Relaxed structures: Mg2LaAs2

Biaxial strain was applied to Mg2LaAs2 in the (0001) plane. Positive strain is tensile. Indices refer to the conventional cell of the ordered crystal (P-3m1). The atoms and the rest of the lattice relaxed, so that the only stress is the imposed one.

Mg2LaAs2 (P-3m1), relaxed in r2SCAN (VASP):
{"group": "P-3m1", "cell": {"a": 4.371, "c": 7.267}, "sites": [["As", "2d", "1/3", "2/3", 0.7393], ["La", "1a", 0, 0, 0], ["Mg", "2d", "1/3", "2/3", 0.3663]]}

Mg2LaAs2 (P-3m1), relaxed in mBEEF (VASP):
{"group": "P-3m1", "cell": {"a": 4.361, "c": 7.23}, "sites": [["As", "2d", "1/3", "2/3", 0.7391], ["La", "1a", 0, 0, 0], ["Mg", "2d", "1/3", "2/3", 0.3655]]}

Mg2LaAs2 (P-3m1), +1.5% biaxial strain in the (0001) plane, relaxed in r2SCAN (VASP):
{"group": "P-3m1", "cell": {"a": 4.436, "c": 7.182}, "sites": [["As", "2d", "1/3", "2/3", 0.7399], ["La", "1a", 0, 0, 0], ["Mg", "2d", "1/3", "2/3", 0.3645]]}

Mg2LaAs2 (P-3m1), +1.5% biaxial strain in the (0001) plane, relaxed in PBEsol (VASP):
{"group": "P-3m1", "cell": {"a": 4.424, "c": 7.071}, "sites": [["As", "2d", "1/3", "2/3", 0.745], ["La", "1a", 0, 0, 0], ["Mg", "2d", "1/3", "2/3", 0.3628]]}

Mg2LaAs2 (P-3m1), +1.5% biaxial strain in the (0001) plane, relaxed in mBEEF (VASP):
{"group": "P-3m1", "cell": {"a": 4.426, "c": 7.146}, "sites": [["As", "2d", "1/3", "2/3", 0.7396], ["La", "1a", 0, 0, 0], ["Mg", "2d", "1/3", "2/3", 0.3636]]}

Mg2LaAs2 (P-3m1), +3% biaxial strain in the (0001) plane, relaxed in r2SCAN (VASP):
{"group": "P-3m1", "cell": {"a": 4.502, "c": 7.098}, "sites": [["As", "2d", "1/3", "2/3", 0.7408], ["La", "1a", 0, 0, 0], ["Mg", "2d", "1/3", "2/3", 0.3628]]}

Mg2LaAs2 (P-3m1), +3% biaxial strain in the (0001) plane, relaxed in PBEsol (VASP):
{"group": "P-3m1", "cell": {"a": 4.489, "c": 6.977}, "sites": [["As", "2d", "1/3", "2/3", 0.7461], ["La", "1a", 0, 0, 0], ["Mg", "2d", "1/3", "2/3", 0.3605]]}

Mg2LaAs2 (P-3m1), +3% biaxial strain in the (0001) plane, relaxed in mBEEF (VASP):
{"group": "P-3m1", "cell": {"a": 4.492, "c": 7.064}, "sites": [["As", "2d", "1/3", "2/3", 0.7404], ["La", "1a", 0, 0, 0], ["Mg", "2d", "1/3", "2/3", 0.3618]]}

Mg2LaAs2 (P-3m1), +4.5% biaxial strain in the (0001) plane, relaxed in r2SCAN (VASP):
{"group": "P-3m1", "cell": {"a": 4.567, "c": 7.013}, "sites": [["As", "2d", "1/3", "2/3", 0.7419], ["La", "1a", 0, 0, 0], ["Mg", "2d", "1/3", "2/3", 0.361]]}

Mg2LaAs2 (P-3m1), +4.5% biaxial strain in the (0001) plane, relaxed in PBEsol (VASP):
{"group": "P-3m1", "cell": {"a": 4.555, "c": 6.886}, "sites": [["As", "2d", "1/3", "2/3", 0.7474], ["La", "1a", 0, 0, 0], ["Mg", "2d", "1/3", "2/3", 0.3583]]}

Mg2LaAs2 (P-3m1), +4.5% biaxial strain in the (0001) plane, relaxed in mBEEF (VASP):
{"group": "P-3m1", "cell": {"a": 4.557, "c": 6.983}, "sites": [["As", "2d", "1/3", "2/3", 0.7414], ["La", "1a", 0, 0, 0], ["Mg", "2d", "1/3", "2/3", 0.36]]}

Mg2LaAs2 (P-3m1), +4.5% biaxial strain in the (0001) plane, other dimensions held, relaxed in r2SCAN (VASP):
{"group": "P-3m1", "cell": {"a": 4.567, "c": 7.266}, "sites": [["As", "2d", "1/3", "2/3", 0.7394], ["La", "1a", 0, 0, 0], ["Mg", "2d", "1/3", "2/3", 0.3635]]}

Mg2LaAs2 (P-3m1), +4.5% biaxial strain in the (0001) plane, other dimensions held, relaxed in PBEsol (VASP):
{"group": "P-3m1", "cell": {"a": 4.555, "c": 7.166}, "sites": [["As", "2d", "1/3", "2/3", 0.7447], ["La", "1a", 0, 0, 0], ["Mg", "2d", "1/3", "2/3", 0.3614]]}

Mg2LaAs2 (P-3m1), +4.5% biaxial strain in the (0001) plane, other dimensions held, relaxed in mBEEF (VASP):
{"group": "P-3m1", "cell": {"a": 4.557, "c": 7.23}, "sites": [["As", "2d", "1/3", "2/3", 0.7386], ["La", "1a", 0, 0, 0], ["Mg", "2d", "1/3", "2/3", 0.3626]]}
